Relaxed surfaces of TiBa12O20 (I4/mmm)

Miller indices refer to the conventional cell with roughly a = 3.9 Å, c = 77.2 Å. A slab's termination, or an adsorbate's site, needn't be the most stable one. Unless it was free, the lattice is the bulk crystal's, which may come from another functional.

A (001) slab (12 Ba, 20 O and 1 Ti atoms), relaxed in r2SCAN with the first 24 atoms held:
33
Lattice="3.8857 0 0 0 3.8857 0 0 0 51.8668" pbc="T T F"
O 1.943 1.943 12.732
O 0 0 14.658
Ba 1.943 1.943 15.394
O 0 0 16.136
O 1.943 1.943 18.05
Ba 0 0 18.792
O 1.943 1.943 19.528
O 0 0 21.454
Ba 1.943 1.943 22.181
O 0 0 22.936
O 1.943 1.943 24.816
Ba 0 0 25.617
O 1.943 1.943 26.286
O 0 0 28.814
Ba 1.943 1.943 28.838
Ba 0 0 31.572
O 1.943 1.943 31.553
O 0 0 34.375
Ba 1.943 1.943 34.397
Ti 0 0 36.39
O 1.943 0 36.39
O 0 1.943 36.39
O 0 0 38.405
Ba 1.943 1.943 38.384
O 0 0 7.866
Ba 1.943 1.943 8.635
O 0 0 9.355
O 1.943 1.943 11.255
Ba 0 0 11.993
Ba 0 0 41.227
O 1.943 1.943 41.341
O 0 0 43.811
Ba 1.943 1.943 43.972

A (001) slab (12 Ba, 20 O and 1 Ti atoms), relaxed in r2SCAN:
33
Lattice="3.8857 0 0 0 3.8857 0 0 0 52.4809" pbc="T T F"
O 0 0 7.906
Ba 1.943 1.943 8.679
O 0 0 9.396
O 1.943 1.943 11.303
Ba 0 0 12.028
O 1.943 1.943 12.784
O 0 0 14.666
Ba 1.943 1.943 15.468
O 0 0 16.136
Ba 0 0 18.688
O 1.943 1.943 18.663
O 0 0 21.405
Ba 1.943 1.943 21.423
Ba 0 0 24.248
O 1.943 1.943 24.226
O 1.943 0 26.24
O 0 1.943 26.24
Ti 1.943 1.943 26.24
Ba 0 0 28.233
O 1.943 1.943 28.255
O 0 0 31.076
Ba 1.943 1.943 31.058
Ba 0 0 33.793
O 1.943 1.943 33.818
O 0 0 36.344
Ba 1.943 1.943 37.013
O 0 0 37.815
O 1.943 1.943 39.697
Ba 0 0 40.453
O 1.943 1.943 41.177
O 0 0 43.085
Ba 1.943 1.943 43.802
O 0 0 44.575

A (110) slab (48 Ba, 80 O and 4 Ti atoms), relaxed in r2SCAN:
132
Lattice="5.4952 0 0 -2.7476 38.5943 0 0 0 26.7904" pbc="T T F"
O 1.657 0 7.994
Ti 0.288 0 9.134
O -0.108 1.893 9.072
Ba 2.791 2.05 9.122
Ba 0.043 36.544 9.122
O 2.639 36.701 9.072
Ba 0.005 4.83 9.205
Ba 2.753 33.765 9.205
Ba 2.744 7.518 9.323
Ba -0.004 31.076 9.323
O -0.009 7.404 9.443
O 2.741 10.099 9.383
Ba -0.007 10.848 9.419
O -0.006 13.448 9.39
O -0.006 14.928 9.449
O 2.741 16.858 9.425
Ba -0.006 17.599 9.44
O 2.742 18.339 9.437
O -0.005 20.255 9.437
Ba 2.742 20.995 9.44
O -0.006 21.737 9.425
O 2.741 23.666 9.449
O 2.741 25.147 9.39
Ba 2.741 27.746 9.419
O -0.007 28.495 9.383
O 2.738 31.191 9.443
O 2.721 4.825 9.453
O 2.741 11.57 9.498
Ba 2.742 14.216 9.457
Ba -0.006 24.378 9.457
O -0.007 27.024 9.498
O -0.027 33.769 9.453
O 3.995 0 10.494
O 1.293 0 10.669
O -0.003 4.762 11.838
O 2.745 33.832 11.838
Ti 2.839 0 11.944
O 2.744 7.616 11.9
O -0.004 30.979 11.9
Ba 0.007 1.948 11.97
O 2.727 2.025 11.95
Ba 2.746 4.729 11.995
Ba -0.003 7.46 12.013
O -0.006 10.025 11.996
Ba 2.741 10.629 12.038
O -0.006 11.497 12.02
O 2.742 13.427 12.033
O -0.006 16.849 12.03
O -0.006 18.329 12.038
O 2.742 20.265 12.038
O 2.741 21.745 12.03
O -0.005 25.167 12.033
O 2.742 27.097 12.02
Ba -0.006 27.965 12.038
O 2.741 28.569 11.996
Ba 2.744 31.135 12.013
Ba -0.001 33.865 11.995
O -0.021 36.57 11.95
Ba 2.755 36.646 11.97
Ba -0.006 14.157 12.06
O 2.742 14.911 12.057
Ba 2.742 17.586 12.053
Ba -0.006 21.009 12.053
O -0.006 23.683 12.057
Ba 2.742 24.438 12.06
O 4.126 0 13.331
O 1.378 0 13.459
Ba 2.742 14.157 14.73
O -0.006 14.911 14.734
Ba -0.006 17.586 14.737
Ba 2.742 21.009 14.737
O 2.742 23.683 14.734
Ba -0.006 24.438 14.73
Ti 0.091 0 14.846
Ba 2.755 1.948 14.82
O -0.021 2.025 14.84
Ba -0.001 4.729 14.796
Ba 2.744 7.46 14.777
O 2.741 10.025 14.794
Ba -0.006 10.629 14.753
O 2.742 11.497 14.77
O -0.005 13.427 14.757
O 2.741 16.849 14.761
O 2.742 18.329 14.752
O -0.006 20.265 14.752
O -0.006 21.745 14.761
O 2.742 25.167 14.757
O -0.006 27.097 14.77
Ba 2.741 27.965 14.753
O -0.006 28.569 14.794
Ba -0.003 31.135 14.777
Ba 2.746 33.865 14.796
Ba 0.007 36.646 14.82
O 2.727 36.57 14.84
O -0.004 7.616 14.89
O 2.744 30.979 14.89
O 2.745 4.762 14.953
O -0.003 33.832 14.953
O 4.041 0 16.122
O 1.248 0 16.297
O -0.027 4.825 17.337
O 2.738 7.404 17.347
O -0.007 11.57 17.292
Ba -0.006 14.216 17.333
O 2.741 14.928 17.342
O -0.006 23.666 17.342
Ba 2.742 24.378 17.333
O 2.741 27.024 17.292
O -0.009 31.191 17.347
O 2.721 33.769 17.337
O -0.007 10.099 17.407
Ba 2.741 10.848 17.371
O 2.741 13.448 17.4
O -0.006 16.858 17.365
Ba 2.742 17.599 17.35
O -0.005 18.339 17.353
O 2.742 20.255 17.353
Ba -0.006 20.995 17.35
O 2.741 21.737 17.365
O -0.006 25.147 17.4
Ba -0.007 27.746 17.371
O 2.741 28.495 17.407
Ba -0.004 7.518 17.468
Ba 2.744 31.076 17.468
Ba 2.753 4.83 17.586
Ba 0.005 33.765 17.586
Ti 3.035 0 17.656
O 2.639 1.893 17.719
Ba 0.043 2.05 17.669
Ba 2.791 36.544 17.669
O -0.108 36.701 17.719
O 4.404 0 18.796

A (001) slab (24 Ba, 40 O and 2 Ti atoms), relaxed in r2SCAN with the first 35 atoms held:
66
Lattice="3.8857 0 0 0 3.8857 0 0 0 90.4611" pbc="T T F"
Ba 0 0 25.617
O 1.943 1.943 26.286
O 0 0 28.814
Ba 1.943 1.943 28.838
Ba 0 0 31.572
O 1.943 1.943 31.553
O 0 0 34.375
Ba 1.943 1.943 34.397
Ti 0 0 36.39
O 1.943 0 36.39
O 0 1.943 36.39
O 0 0 38.405
Ba 1.943 1.943 38.384
Ba 0 0 41.208
O 1.943 1.943 41.227
Ba 1.943 1.943 43.943
O 0 0 43.967
O 1.943 1.943 46.494
Ba 0 0 47.164
O 1.943 1.943 47.964
O 0 0 49.845
Ba 1.943 1.943 50.6
O 0 0 51.326
O 1.943 1.943 53.252
Ba 0 0 53.988
O 1.943 1.943 54.731
O 0 0 56.644
Ba 1.943 1.943 57.386
O 0 0 58.123
O 1.943 1.943 60.048
Ba 0 0 60.775
O 1.943 1.943 61.53
O 0 0 63.41
Ba 1.943 1.943 64.211
O 0 0 64.88
O 0 0 7.868
Ba 1.943 1.943 8.638
O 0 0 9.358
O 1.943 1.943 11.258
Ba 0 0 11.996
O 1.943 1.943 12.736
O 0 0 14.656
Ba 1.943 1.943 15.395
O 0 0 16.135
O 1.943 1.943 18.05
Ba 0 0 18.792
O 1.943 1.943 19.528
O 0 0 21.454
Ba 1.943 1.943 22.181
O 0 0 22.935
O 1.943 1.943 24.816
Ba 0 0 67.432
O 1.943 1.943 67.405
O 0 0 70.15
Ba 1.943 1.943 70.167
Ba 0 0 72.992
O 1.943 1.943 72.969
O 1.943 0 74.989
O 0 1.943 74.989
Ti 1.943 1.943 74.987
Ba 0 0 76.987
O 1.943 1.943 76.991
Ba 1.943 1.943 79.822
O 0 0 79.939
O 1.943 1.943 82.406
Ba 0 0 82.569
